Relaxed surfaces of InAsO4 (P2/c)

Miller indices refer to the conventional cell with roughly a = 4.7 Å, b = 5.5 Å, c = 4.9 Å, beta = 94.7°. A slab's termination, or an adsorbate's site, needn't be the most stable one. Unless it was free, the lattice is the bulk crystal's, which may come from another functional.

A (010) slab (8 As, 8 In and 32 O atoms), relaxed in r2SCAN+rVV10:
48
Lattice="4.6948 0 0 -0.8136 9.8608 0 0 0 24.3502" pbc="T T F"
O 4.158 2.205 6.745
O -0.031 5.177 6.738
O 3.013 7.59 6.983
O 0.288 9.649 6.993
As 0.186 1 7.664
As 3.937 6.383 7.651
In -0.288 3.691 8.256
In 1.656 8.625 8.251
O 3.597 0.438 8.666
O 1.141 2.015 8.674
O 2.986 5.365 8.664
O 0.52 6.952 8.658
O 2.895 7.908 10.049
O 3.42 2.986 10.106
O 0.716 4.377 10.085
O 0.399 9.352 10.076
In 1.842 6.094 10.331
In 2.273 1.289 10.358
As 3.975 8.649 11.233
As -0.263 3.668 11.372
O 3.718 0.267 11.6
O 3.271 5.146 11.641
O 0.394 7.138 11.568
O 0.86 2.219 11.677
O 0.646 4.706 12.633
O 3.058 7.633 12.596
O 3.523 2.714 12.705
O 0.2 9.585 12.674
As 4.18 6.184 12.902
As -0.057 1.204 13.041
In 2.075 3.758 13.943
In 1.644 8.563 13.916
O 3.519 0.5 14.198
O 1.022 1.944 14.225
O 3.201 5.475 14.188
O 0.498 6.866 14.168
O 3.397 2.9 15.616
O 0.932 4.487 15.61
O 2.776 7.838 15.6
O 0.32 9.414 15.608
In 2.261 1.228 16.022
In -0.49 6.162 16.018
As -0.02 3.469 16.623
As 3.732 8.852 16.61
O 3.63 0.203 17.281
O 0.904 2.262 17.291
O 3.948 4.675 17.535
O -0.241 7.648 17.529

A (010) slab (12 As, 12 In and 48 O atoms), relaxed in r2SCAN+rVV10 with the first 36 atoms held:
72
Lattice="4.6948 0 0 -0.8136 9.8608 0 0 0 29.8756" pbc="T T F"
As -0.305 3.698 11.321
As -0.712 8.628 11.321
O 3.694 0.249 11.655
O 0.798 2.216 11.655
O 3.287 5.179 11.655
O 0.391 7.146 11.655
O 3.49 2.714 12.695
O 0.594 4.681 12.695
O 3.083 7.645 12.695
O 0.188 9.612 12.695
As -0.102 1.233 13.03
As -0.508 6.163 13.03
In 2.042 3.698 13.928
In 1.636 8.628 13.928
O 3.497 0.549 14.215
O 0.994 1.916 14.215
O 3.091 5.479 14.215
O 0.587 6.847 14.215
O 3.294 3.014 15.66
O 0.791 4.382 15.66
O 2.887 7.944 15.66
O 0.384 9.312 15.66
In 2.246 1.233 15.948
In 1.839 6.163 15.948
As -0.305 3.698 16.846
As -0.712 8.628 16.846
O 3.694 0.249 17.18
O 0.798 2.216 17.18
O 3.287 5.179 17.18
O 0.391 7.146 17.18
O 3.49 2.714 18.221
O 0.594 4.681 18.221
O 3.083 7.645 18.221
O 0.188 9.612 18.221
As -0.102 1.233 18.555
As -0.508 6.163 18.555
O 4.142 2.189 6.761
O -0.055 5.209 6.761
O 2.995 7.614 7.043
O 0.278 9.645 7.042
As 0.17 0.997 7.7
As 3.916 6.4 7.701
In -0.304 3.699 8.238
In 1.636 8.629 8.322
O 3.582 0.445 8.709
O 1.12 2.023 8.702
O 2.966 5.374 8.701
O 0.504 6.952 8.71
O 3.376 3.003 10.083
O 0.709 4.393 10.084
O 2.889 7.911 10.127
O 0.383 9.346 10.127
In 2.259 1.283 10.39
In 1.827 6.113 10.39
In 2.055 3.748 19.486
In 1.623 8.578 19.486
O 3.499 0.515 19.748
O 0.993 1.951 19.748
O 3.173 5.468 19.792
O 0.505 6.859 19.792
O 3.379 2.91 21.166
O 0.916 4.488 21.174
O 2.763 7.84 21.174
O 0.3 9.418 21.166
In 2.246 1.234 21.553
In -0.507 6.164 21.638
As -0.034 3.463 22.175
As 3.713 8.866 22.175
O 3.605 0.218 22.833
O 0.888 2.25 22.833
O 3.938 4.654 23.115
O -0.259 7.675 23.115
